Relaxed structures: Rb2PdO2

Films of Rb2PdO2 with (010) faces were cut to different thicknesses. Each has the bulk's composition, and bare surfaces. Indices refer to the conventional cell of the ordered crystal (Immm). The in-plane lattice was held at the bulk's, and all atoms relaxed.

Rb2PdO2 (Immm), relaxed in r2SCAN+D3(BJ)-ATM:
{"group": "Immm", "cell": {"a": 3.191, "b": 6.172, "c": 8.957}, "sites": [["O", "4g", 0, 0.2137, 0], ["Pd", "2b", 0, 0.5, 0.5], ["Rb", "4i", 0, 0, 0.3215]]}

The (010) surface of Rb2PdO2 (Immm), 6.1 Å film, relaxed in HSE06:
10
Lattice="3.1757 0 0 0 9.0889 0 0 0 18.6728" pbc="T T F"
Rb 1.588 2.008 7.248
Rb 1.588 7.081 7.248
O 1.588 4.544 7.745
O 0 0 8.299
Pd 0 4.544 9.031
Pd 1.588 0 9.642
O 1.588 4.544 10.374
O 0 0 10.928
Rb 0 2.537 11.424
Rb 0 6.552 11.424

The (010) surface of Rb2PdO2 (Immm), 6.1 Å film, relaxed in PBEsol:
10
Lattice="3.1824 0 0 0 8.9604 0 0 0 18.6728" pbc="T T F"
Rb 1.591 1.939 7.31
Rb 1.591 7.022 7.31
O 1.591 4.48 7.656
O 0 0 8.413
Pd 0 4.48 8.935
Pd 1.591 0 9.738
O 1.591 4.48 10.26
O 0 0 11.016
Rb 0 2.541 11.363
Rb 0 6.419 11.363

The (010) surface of Rb2PdO2 (Immm), 6.1 Å film, relaxed in r2SCAN:
10
Lattice="3.1985 0 0 0 9.0196 0 0 0 18.6728" pbc="T T F"
Rb 1.599 1.955 7.279
Rb 1.599 7.065 7.279
O 1.599 4.51 7.646
O 0 0 8.39
Pd 0 4.51 8.938
Pd 1.599 0 9.734
O 1.599 4.51 10.283
O 0 0 11.026
Rb 0 2.555 11.394
Rb 0 6.464 11.394

The (010) surface of Rb2PdO2 (Immm), 6.1 Å film, relaxed in r2SCAN+D3(BJ)-ATM:
10
Lattice="3.1906 0 0 0 8.9635 0 0 0 18.6728" pbc="T T F"
Rb 1.595 1.934 7.275
Rb 1.595 7.029 7.275
O 1.595 4.482 7.632
O 0 0 8.404
Pd 0 4.482 8.925
Pd 1.595 0 9.747
O 1.595 4.482 10.269
O 0 0 11.04
Rb 0 2.547 11.398
Rb 0 6.416 11.398

The (010) surface of Rb2PdO2 (Immm), 9.2 Å film, relaxed in HSE06:
15
Lattice="3.1757 0 0 0 9.0889 0 0 0 21.7371" pbc="T T F"
O 1.588 4.544 6.679
Rb 1.588 1.887 7.69
Rb 1.588 7.202 7.69
Pd 0 4.544 7.93
O 1.588 4.544 9.236
O 0 0 9.508
Pd 1.588 0 10.869
Rb 0 2.938 10.869
Rb 0 6.151 10.869
O 0 0 12.229
O 1.588 4.544 12.501
Pd 0 4.544 13.807
Rb 1.588 1.887 14.047
Rb 1.588 7.202 14.047
O 1.588 4.544 15.059

The (010) surface of Rb2PdO2 (Immm), 9.2 Å film, relaxed in PBEsol:
15
Lattice="3.1824 0 0 0 8.9604 0 0 0 21.7371" pbc="T T F"
O 1.591 4.48 6.713
Rb 1.591 1.848 7.754
Rb 1.591 7.113 7.754
Pd 0 4.48 7.963
O 1.591 4.48 9.261
O 0 0 9.52
Pd 1.591 0 10.869
Rb 0 2.883 10.869
Rb 0 6.078 10.869
O 0 0 12.217
O 1.591 4.48 12.476
Pd 0 4.48 13.774
Rb 1.591 1.848 13.983
Rb 1.591 7.113 13.983
O 1.591 4.48 15.025

The (010) surface of Rb2PdO2 (Immm), 9.2 Å film, relaxed in r2SCAN:
15
Lattice="3.1985 0 0 0 9.0196 0 0 0 21.7371" pbc="T T F"
O 1.599 4.51 6.67
Rb 1.599 1.86 7.718
Rb 1.599 7.16 7.718
Pd 0 4.51 7.931
O 1.599 4.51 9.245
O 0 0 9.501
Pd 1.599 0 10.869
Rb 0 2.902 10.869
Rb 0 6.118 10.869
O 0 0 12.236
O 1.599 4.51 12.492
Pd 0 4.51 13.806
Rb 1.599 1.86 14.019
Rb 1.599 7.16 14.019
O 1.599 4.51 15.067

The (010) surface of Rb2PdO2 (Immm), 9.2 Å film, relaxed in r2SCAN+D3(BJ)-ATM:
15
Lattice="3.1906 0 0 0 8.9635 0 0 0 21.7371" pbc="T T F"
O 1.595 4.482 6.676
Rb 1.595 1.839 7.727
Rb 1.595 7.124 7.727
Pd 0 4.482 7.939
O 1.595 4.482 9.253
O 0 0 9.502
Pd 1.595 0 10.869
Rb 0 2.879 10.869
Rb 0 6.085 10.869
O 0 0 12.236
O 1.595 4.482 12.484
Pd 0 4.482 13.799
Rb 1.595 1.839 14.01
Rb 1.595 7.124 14.01
O 1.595 4.482 15.061

The (010) surface of Rb2PdO2 (Immm), 12.3 Å film, relaxed in HSE06:
20
Lattice="3.1757 0 0 0 9.0889 0 0 0 24.8015" pbc="T T F"
O 1.588 4.544 6.956
Rb 1.588 1.884 7.48
Rb 1.588 7.205 7.48
Pd 0 4.544 8.226
O 0 0 8.957
O 1.588 4.544 9.537
Pd 1.588 0 10.299
Rb 0 2.933 11.059
Rb 0 6.156 11.059
O 0 0 11.627
O 1.588 4.544 13.174
Rb 1.588 1.612 13.743
Rb 1.588 7.477 13.743
Pd 0 4.544 14.503
O 0 0 15.264
O 1.588 4.544 15.845
Pd 1.588 0 16.576
Rb 0 2.661 17.322
Rb 0 6.428 17.322
O 0 0 17.846

The (010) surface of Rb2PdO2 (Immm), 12.3 Å film, relaxed in PBEsol:
20
Lattice="3.1824 0 0 0 8.9604 0 0 0 24.8015" pbc="T T F"
O 1.591 4.48 6.982
Rb 1.591 1.847 7.603
Rb 1.591 7.113 7.603
Pd 0 4.48 8.25
O 0 0 9.081
O 1.591 4.48 9.549
Pd 1.591 0 10.408
Rb 0 2.885 11.069
Rb 0 6.075 11.069
O 0 0 11.728
O 1.591 4.48 13.073
Rb 1.591 1.595 13.732
Rb 1.591 7.365 13.732
Pd 0 4.48 14.393
O 0 0 15.252
O 1.591 4.48 15.72
Pd 1.591 0 16.551
Rb 0 2.633 17.199
Rb 0 6.327 17.199
O 0 0 17.819

The (010) surface of Rb2PdO2 (Immm), 12.3 Å film, relaxed in r2SCAN:
20
Lattice="3.1985 0 0 0 9.0196 0 0 0 24.8015" pbc="T T F"
O 1.599 4.51 6.926
Rb 1.599 1.859 7.536
Rb 1.599 7.161 7.536
Pd 0 4.51 8.205
O 0 0 9.029
O 1.599 4.51 9.521
Pd 1.599 0 10.374
Rb 0 2.903 11.057
Rb 0 6.116 11.057
O 0 0 11.711
O 1.599 4.51 13.091
Rb 1.599 1.607 13.745
Rb 1.599 7.413 13.745
Pd 0 4.51 14.428
O 0 0 15.28
O 1.599 4.51 15.772
Pd 1.599 0 16.597
Rb 0 2.651 17.266
Rb 0 6.369 17.266
O 0 0 17.876

The (010) surface of Rb2PdO2 (Immm), 12.3 Å film, relaxed in r2SCAN+D3(BJ)-ATM:
20
Lattice="3.1906 0 0 0 8.9635 0 0 0 24.8015" pbc="T T F"
O 1.595 4.482 6.932
Rb 1.595 1.84 7.552
Rb 1.595 7.123 7.552
Pd 0 4.482 8.213
O 0 0 9.051
O 1.595 4.482 9.528
Pd 1.595 0 10.395
Rb 0 2.883 11.063
Rb 0 6.081 11.063
O 0 0 11.731
O 1.595 4.482 13.07
Rb 1.595 1.599 13.739
Rb 1.595 7.364 13.739
Pd 0 4.482 14.406
O 0 0 15.273
O 1.595 4.482 15.75
Pd 1.595 0 16.589
Rb 0 2.641 17.25
Rb 0 6.322 17.25
O 0 0 17.87
